Mn4C3O (R-3m)

Mn4C3O was built from Ti4C3O (R-3m; itself a constructed crystal) by replacing Ti by Hf, then replacing Hf by Mn.

We optimised the atoms and lattice with plane-wave r2SCAN in our DFT code, keeping the symmetry. For comparison we relaxed it with the hybrid HSE06 (our DFT code) and PBEsol (our DFT code).

Computing times, on virtual CPUs of a shared AMD EPYC server
Method | k-points | One run
r2SCAN (our DFT code) | 13×13×13 | 2.1 min on 2 CPUs
PBEsol (our DFT code) | 13×13×13 | 2 min on 1 CPU
r2SCAN (our DFT code, second run) | 13×13×13 | 1.9 min on 2 CPUs
HSE06 (our DFT code) | 11×11×11 | 2.5 min on 16 CPUs
PBEsol+DMFT (w2dynamics) | 14×14×14 | not given
One run is the wall time to compute the 8-atom cell from scratch, at fixed geometry with those k-points, plus any analysis of its bands, orbitals and charges, which differs between methods. DMFT's k-points and times are for primitive cells, which can have fewer atoms, and one run covers its bands and all the iterations of its loop.

r2SCAN tends to overstate a metal's moments. The formation energy's elemental references include diamond-cubic C and antiferromagnetic fcc Mn. HSE06 tends to make a metal's bands too wide and its moments too large, so a GGA is often nearer to measurement. The density of states is a broadened average over interpolated bands, and can be 20% or more from the value at the Fermi level itself. Bulk Mn4C3O was computed with parallel spins. At its relaxed geometry under PBEsol, the lower of two antiparallel starts ends about 70 meV per magnetic atom higher, and no other order was tried. That test may not hold for r2SCAN, which finds much larger moments.

The crystal is trigonal (R-3m). Its primitive cell in extended XYZ format, in Å:
8
Lattice="1.4723 2.5501 0 -1.4723 2.5501 0 0 -1.7001 9.7353" pbc="T T T"
C 0 0 0
C 0 0 7.297
C 0 3.4 2.439
O 0 1.7 4.868
Mn 0 0 3.502
Mn 0 3.4 6.233
Mn 0 1.7 1.151
Mn 0 1.7 8.585

At 0 K, the machine-learned potential MACE-MPA-0 finds it unstable, with imaginary vibration in a supercell of 32 atoms (down to 60i cm⁻¹).

Formation energy (eV/atom): r2SCAN gives −0.380, HSE06 gives −0.038, PBEsol gives −0.219
Spin moment per atom (μB): r2SCAN gives 1.52, HSE06 gives 1.67, PBEsol gives 1.00
Volume per atom (Å³): r2SCAN gives 9.14, HSE06 gives 9.47, PBEsol gives 8.36
Density of states at E_F (states/eV per atom): r2SCAN gives 0.36, HSE06 gives 0.26, PBEsol gives 0.51

It has no band gap in r2SCAN, and the states at the Fermi level are mainly Mn d and C p. It has none in HSE06 either. Local-orbital vdW-DF-C09 in the program SIESTA disagrees on the density of states at E_F, giving 0.72 states/eV per atom. Dynamical mean-field theory (PBEsol+DMFT in w2dynamics; U = 6.8 eV and J = 0.76 eV on Mn d; a static U of 8 eV on O p) describes the paramagnet at 600 K. Such results depend on U and J, and some true Mott insulators stay metals. The paramagnet is a bad metal, in which d electrons of Mn scatter too strongly to form quasiparticles, so it has no mass enhancement. It has unscreened d moments of up to 2.9 μB.